Relaxed structures: amorphous Al40.5Si34.5Y15Ti10 oxide

A learned potential made each cell by melting and quenching, and set its density. DFT then relaxed only the atoms.

A cell of the glass (Al12O50Si10Ti3Y4), relaxed in r2SCAN:
79
Lattice="10.1185 0 0 0 10.1185 0 0 0 10.1185" pbc="T T T"
O 1.969 3.584 0.037
O 4.627 6.803 0.223
O 6.264 9.062 0.282
Y 2.643 5.574 0.451
O 6.213 4.65 0.614
O 0.302 6.075 0.87
O 7.091 1.899 1.085
O 8.778 9.47 1.135
Al 0.24 0.239 1.242
O 7.582 6.929 1.443
O 1.542 9.221 1.483
Al 5.865 6.088 1.618
Ti 7.168 8.799 1.897
O 4.248 5.093 2.371
O 2.508 6.979 2.398
O 0.127 1.184 2.667
Si 6.751 1.77 2.667
Y 9.421 6.737 2.683
O 5.632 7.597 2.749
Si 2.226 8.545 2.733
O 6.638 0.196 2.97
O 5.43 2.604 3.166
O 6.442 5.046 3.349
O 3.637 9.108 3.329
O 8.016 2.57 3.37
Si 5.023 4.129 3.612
O 1.193 5.313 3.634
Al 2.941 5.637 3.559
O 8.139 8.133 3.74
Si 9.398 1.839 3.802
Si 4.692 8.051 3.945
O 1.201 8.631 4.028
O 3.444 3.992 4.285
O 8.968 5.217 4.345
O 0.283 2.909 4.555
Si 0.271 4.532 4.693
O 4.023 6.695 4.706
O 8.852 0.82 4.917
Al 7.329 4.843 4.917
O 5.572 8.677 5.233
Al 7.343 8.144 5.251
O 5.547 4.412 5.411
Si 1.577 8.799 5.634
O 3.008 9.493 5.904
O 7.204 6.473 5.995
Y 2.692 3.01 6.155
O 7.787 3.578 6.197
O 0.877 4.649 6.172
O 1.472 7.326 6.206
Si 9.126 0.13 6.314
Al 4.678 5.857 6.435
O 0.545 9.809 6.353
O 8.102 9.021 6.542
Al 4.419 8.939 6.7
O 3.265 4.959 6.921
O 4.713 2.318 6.953
Al 6.102 3.441 6.964
Al 1.785 5.887 7.037
O 4.471 7.361 7.425
O 8.75 1.079 7.565
Al 8.668 2.883 7.65
O 5.915 5.156 7.687
Si 7.191 6.196 7.686
O 2.398 1.868 8.145
O 8.549 5.553 8.238
O 4.724 9.795 8.217
O 0.109 3.204 8.306
Al 4.125 1.394 8.395
O 7.065 2.872 8.441
O 6.839 7.577 8.44
O 1.504 6.127 8.713
O 9.649 8.111 9.023
Y 8.052 9.474 9.082
Si 1.241 2.474 9.244
Al 5.25 8.006 9.222
Ti 9.897 6.423 9.306
O 4.647 2.241 9.795
O 0.526 1.214 9.969
Ti 6.211 3.033 10.1

A cell of the glass (Al12O50Si10Ti3Y4), relaxed in r2SCAN:
79
Lattice="10.1185 0 0 0 10.1185 0 0 0 10.1185" pbc="T T T"
Al 9.268 8.692 0.003
O 9.958 2.702 0.175
O 5.111 7.043 0.225
Si 4.273 0.774 0.332
O 4.087 4.535 0.563
O 10.108 0.022 0.844
O 3.013 1.309 1.12
O 5.618 0.954 1.296
Al 2.514 4.93 1.36
Ti 6.731 7.809 1.44
O 6.967 6.063 1.557
Al 7.54 4.43 1.662
O 8.315 8.601 1.68
Si 0.053 3.129 1.765
O 1.715 3.367 1.904
O 9.229 4.398 1.972
O 6.4 3.335 2.368
Si 5.741 1.923 2.613
O 2.15 5.971 2.656
Ti 10.045 9.81 2.702
Al 2.543 1.866 2.771
O 9.771 1.993 2.83
O 5.787 8.274 2.954
O 0.606 8.16 3.082
O 1.489 0.526 3.335
O 4.274 1.858 3.433
O 3.212 8.185 3.426
Si 1.875 7.256 3.57
O 6.531 1.201 3.833
Si 4.659 8.299 4.101
O 9.098 0.119 4.375
O 1.92 2.747 4.45
Al 0.404 1.564 4.594
Al 7.842 1.233 5.006
Al 5.057 1.213 5.126
O 4.308 4.073 5.075
O 4.668 9.619 5.09
O 1.645 6.936 5.174
O 9.053 2.475 5.411
O 4.805 7.244 5.359
Si 3.01 3.298 5.539
O 9.98 4.941 5.544
O 7.335 4.438 5.702
O 0.909 0.644 6.049
Si 8.819 4.002 6.112
O 6.513 1.288 6.255
O 3.594 1.867 6.25
Y 5.574 5.341 6.316
Al 1.239 5.607 6.299
O 2.294 4.189 6.737
Al 4.354 8.443 6.721
Y 0.318 8.646 6.653
O 8.424 7.906 6.954
Al 2.292 0.81 7.078
O 2.901 9.332 7.136
O 6.001 8.827 7.427
O 9.023 3.922 7.716
O 1.088 6.617 7.75
O 4.075 7.216 7.999
Si 7.214 7.815 7.982
O 4.935 4.381 8.251
O 6.663 6.302 8.254
Y 6.512 0.66 8.358
O 1.667 1.614 8.541
O 10.075 9.474 8.621
O 8.419 1.471 8.865
Y 3.044 3.379 8.926
O 4.618 1.66 9.121
Al 8.588 3.208 9.19
Al 0.121 0.995 9.369
Si 1.186 6.581 9.389
O 7.513 8.589 9.438
Si 3.929 7.809 9.495
Ti 5.658 5.236 9.652
O 1.653 5.074 9.883
O 4.318 9.368 9.878
O 7.233 4.053 10.015
O 9.949 7.084 10.045
O 2.416 7.522 9.977

A cell of the glass (Al11O50Si10Ti3Y5), relaxed in r2SCAN:
79
Lattice="10.1571 0 0 0 10.1571 0 0 0 10.1571" pbc="T T T"
O 0.495 5.008 0.021
Si 1.973 4.385 0.287
O 9.811 7.672 0.343
O 2.764 0.664 0.434
O 2.298 8.356 0.624
O 9.563 2.252 0.767
Si 3.568 9.443 0.827
Al 1.172 1.499 0.948
O 8.048 5.125 0.927
Al 9.448 4.057 0.984
Al 8.066 7.447 1.015
Si 6.436 5.301 1.149
Ti 8.425 0.751 1.198
Si 0.777 8.487 1.206
O 7.432 9.185 1.182
O 0.214 10.065 1.2
O 6.352 6.846 1.62
O 2.331 4.424 1.871
O 5.597 4.398 2.139
O 4.029 9.459 2.417
O 10.098 4.037 2.64
O 7.712 1.288 2.695
O 1.488 1.953 2.651
O 0.844 7.899 2.716
O 8.422 7.49 2.851
Si 1.632 3.572 3.121
Y 6.121 8.397 3.226
O 7.681 4.339 3.789
Al 6.045 4.91 3.765
Si 9.755 7.652 3.76
Y 3.044 0.752 3.919
O 3.17 3.097 3.883
Al 9.398 4.567 4.244
O 5.556 6.487 4.32
O 1.126 4.193 4.608
O 9.995 6.27 4.631
O 5.125 0.747 4.706
Y 7.121 2.265 4.729
O 9.665 8.953 4.684
O 5.387 3.755 4.986
Si 3.759 3.693 5.299
O 6.896 9.062 5.288
O 1.906 9.882 5.455
O 3.347 5.287 5.553
O 8.858 3.68 5.788
Al 1.489 5.586 5.752
Al 4.866 6.517 6.004
O 4.252 8.163 6.079
Ti 0.13 9.581 6.339
Ti 5.425 0.018 6.373
O 3.25 2.737 6.46
O 1.716 7.141 6.579
Si 7.414 8.328 6.647
O 6.675 6.889 6.7
Al 2.677 8.761 6.69
O 9.217 0.746 6.802
O 6.619 1.498 6.786
O 8.974 8.178 7.06
O 0.542 4.897 7.182
O 3.88 0.041 7.346
Si 9.208 4.167 7.309
O 5.003 5.547 7.626
O 6.591 9.254 7.742
O 1.231 9.178 7.833
Al 8.021 1.444 7.942
O 8.409 5.44 7.991
O 8.851 2.948 8.289
Al 6.814 6.141 8.342
Y 0.197 6.93 8.306
Y 3.096 1.762 8.399
O 4.634 3.085 8.905
Si 4.54 4.653 8.915
O 7.302 7.487 9.443
O 7.589 0.688 9.526
O 3.117 5.154 9.555
Al 6.605 9.217 9.61
O 5.891 5.202 9.751
O 1.818 2.824 9.975
O 4.871 9.236 10.059

A cell of the glass (Al12O50Si10Ti3Y4), relaxed in r2SCAN:
79
Lattice="10.1185 0 0 0 10.1185 0 0 0 10.1185" pbc="T T T"
O 7.944 2.661 0.321
O 6.141 9.69 0.311
Ti 8.313 6.469 0.573
Al 0.869 7.688 0.811
O 1.089 3.34 0.901
Al 6.501 3.488 0.946
Al 8.768 1.245 0.987
O 10.056 6.03 1.025
O 7.502 7.839 1.466
O 7.431 4.953 1.715
Si 6.653 9.222 1.73
O 0.187 1.153 1.948
O 2.186 7.094 1.943
O 0.06 8.588 2.144
O 7.685 0.405 2.2
O 5.306 3.089 2.19
O 2.89 2.088 2.316
Si 1.265 2.303 2.253
Y 1.157 5.147 2.558
O 5.641 9.023 2.952
Si 3.965 3.084 3.097
O 8.105 3 3.226
Si 7.887 4.59 3.269
O 3.396 4.624 3.395
O 0.933 3.213 3.505
Al 2.442 7.773 3.499
Al 7.758 1.4 3.721
Ti 10.087 9.408 3.672
O 9.198 5.454 3.775
O 1.834 9.345 4.145
O 6.611 4.903 4.204
O 1.599 6.427 4.438
O 3.902 7.424 4.418
O 9.136 0.63 4.499
Al 5.172 8.746 4.614
O 4.022 2.529 4.673
O 6.56 0.879 4.83
Al 3.396 5.681 4.895
O 9.435 8.159 4.871
Al 9.975 6.495 5.032
O 4.244 10.109 5.46
Si 6.202 4.602 5.734
O 6.388 8.186 5.741
Al 2.533 9.924 5.702
Al 5.378 1.472 6.045
Al 2.84 2.787 5.989
O 4.777 5.345 5.974
O 6.338 3.068 6.242
O 2.236 4.428 6.153
Y 7.878 9.749 6.16
O 1.656 1.37 6.264
O 0.076 5.917 6.639
O 7.29 5.259 6.74
O 2.229 8.821 6.952
O 9.226 2.179 7.171
O 4.074 2.419 7.207
Si 1.362 5.268 7.324
O 6.197 0.639 7.479
Si 0.393 1.283 7.463
O 9.974 9.836 7.546
Y 6.363 7.035 7.62
O 2.46 6.247 7.978
Y 7.721 3.487 8.119
O 7.828 8.559 8.052
Ti 2.868 8.008 8.384
O 4.721 8.366 8.435
O 0.778 4.28 8.503
O 1.153 1.746 8.834
Si 9.137 9.104 8.838
Si 4.326 2.544 8.86
Al 5.409 9.987 8.903
O 7.502 5.74 9.288
O 4.214 1.053 9.37
O 5.689 3.356 9.36
O 3.105 3.482 9.389
Si 1.528 3.197 9.456
O 9.641 7.809 9.643
O 8.928 0.227 9.773
O 2.003 8.493 9.817

A cell of the glass (Al12O50Si10Ti3Y4), relaxed in r2SCAN:
79
Lattice="10.1185 0 0 0 10.1185 0 0 0 10.1185" pbc="T T T"
O 5.119 2.561 0.123
O 0.073 4.339 0.08
Al 0.394 10.114 0.164
Ti 0.67 6.052 0.377
O 0.643 1.863 0.481
Al 5.429 4.257 0.562
O 1.8 9.127 0.627
Si 3.38 9.012 0.684
O 7.086 4.062 1.044
O 9.13 9.86 1.224
Ti 5.62 0.939 1.264
O 3.912 0.296 1.457
O 9.89 7.027 1.492
O 4.066 7.836 1.593
O 1.967 5.623 1.683
O 4.459 4.749 1.88
Al 0.691 2.578 2.202
O 6.573 9.459 2.193
Si 7.881 4.183 2.434
O 2.377 3.198 2.476
O 9.351 3.495 2.467
Si 3 4.729 2.522
Si 8.245 9.624 2.536
O 5.622 1.791 2.808
O 7.821 5.79 2.815
Ti 5.11 8.354 3.028
Al 9.242 6.804 3.062
O 0.902 1.293 3.38
O 8.242 0.874 3.49
O 8.633 8.377 3.478
Y 3.311 1.333 3.683
O 7.125 3.627 3.797
O 3.853 9.269 3.946
O 3.187 5.162 4.143
Al 6.902 1.909 4.302
O 5.452 7.224 4.327
O 9.827 5.816 4.411
Al 9.673 1.457 4.644
Y 7.093 5.671 4.994
O 5.504 1.269 5.226
O 0.407 3.128 5.228
O 3.237 2.861 5.384
Si 3.751 4.379 5.474
Si 10.038 4.671 5.545
O 8.15 1.892 5.676
O 5.35 4.631 5.793
O 0.362 0.473 5.883
Y 3.433 8.231 5.893
O 3.214 0.384 6.178
O 8.558 4.444 6.205
Si 4.773 0.758 6.544
O 0.852 5.252 6.701
Y 1.64 1.963 6.818
O 1.464 8.066 6.836
O 3.367 5.035 6.926
O 8.815 8.301 6.913
O 5.348 9.422 7.033
Al 8.341 2.926 7.092
Al 0.092 9.296 7.05
O 6.951 6.13 7.243
Al 5.308 5.558 7.471
O 4.546 7.197 7.566
Al 0.845 6.652 7.713
O 4.768 1.726 7.83
O 9.831 2.67 8.079
Al 8.039 7.291 8.082
O 7.009 2.949 8.205
Si 5.306 8.423 8.376
O 0.459 0.026 8.545
Al 2.992 4.788 8.627
O 2.085 3.257 8.799
Si 5.96 1.995 8.926
O 9.605 6.729 8.862
O 1.998 6.168 9.033
O 6.708 8.047 9.004
O 4.75 4.89 9.094
Si 0.555 3.037 9.417
O 4.167 9.028 9.374
O 6.543 0.709 9.716

A cell of the glass (Al11O50Si10Ti3Y5), relaxed in r2SCAN:
79
Lattice="10.1571 0 0 0 10.1571 0 0 0 10.1571" pbc="T T T"
Y 4.423 1.734 0.133
O 6.5 3.576 0.122
O 4.096 6.008 0.07
O 1.275 6.262 0.062
Al 1.977 9.731 0.213
O 3.188 8.367 0.363
Y 8.724 9.993 0.617
Si 8.021 3.474 0.772
O 0.577 0.331 1.144
O 9.355 7.698 1.168
O 4.001 3.55 1.405
O 2.993 0.621 1.494
Al 4.457 7.399 1.459
O 8.216 2.077 1.579
O 8.084 4.843 1.719
Y 2.325 4.948 1.674
O 6.018 6.504 2.063
O 5.049 8.967 2.195
Al 1.43 1.112 2.477
O 1.275 2.903 2.498
O 3.335 6.67 2.626
O 7.807 9.995 2.578
Si 6.839 5.297 2.658
Si 4.549 3.351 2.926
Al 4.024 0.13 3.025
O 4.729 1.771 3.014
O 0.529 5.241 3.148
O 6.078 3.957 3.159
Al 8.461 1.475 3.303
Y 9.441 7.059 3.263
Al 6.43 9.207 3.309
O 10.145 0.879 3.714
Si 0.391 3.678 3.674
O 2.397 0.131 3.811
O 8.984 3.242 3.796
O 3.586 4.345 3.764
O 7.602 5.685 4.181
Al 3.699 6.079 4.261
O 7.356 8.1 4.305
O 5.225 9.914 4.432
O 0.21 8.387 4.574
O 7.436 1.472 4.736
Ti 0.93 9.934 4.89
O 5.265 6.473 4.999
O 1.058 3.394 5.099
O 2.421 6.733 5.213
Si 6.784 6.871 5.166
Y 7.365 3.586 5.425
Al 5.91 0.982 5.459
O 5.377 2.656 5.643
O 3.348 4.81 6.575
O 1.183 0.189 6.674
Al 0.498 3.803 6.656
Si 2.291 6.093 6.672
O 7.444 6.866 6.651
O 3.21 1.882 6.868
O 8.922 3.436 6.926
Ti 4.308 3.393 7.01
O 0.87 5.427 7.036
O 6.244 0.409 7.058
O 5.983 4.338 7.508
Si 1.963 1.243 7.636
O 2.796 7.094 7.811
O 0.846 2.471 7.912
Si 7.654 7.169 8.272
Si 6.986 0.172 8.423
Al 9.238 2.522 8.398
O 7.535 8.775 8.616
O 8.429 0.991 8.65
O 9.135 6.779 8.808
O 4.151 3.421 8.901
O 2.508 0.71 9.075
O 6.556 6.356 9.112
Ti 5.538 4.793 9.225
Al 2.801 7.001 9.495
O 0.71 8.701 9.5
O 6.164 0.511 9.761
O 9.137 3.529 9.789
Si 0.021 7.309 9.943
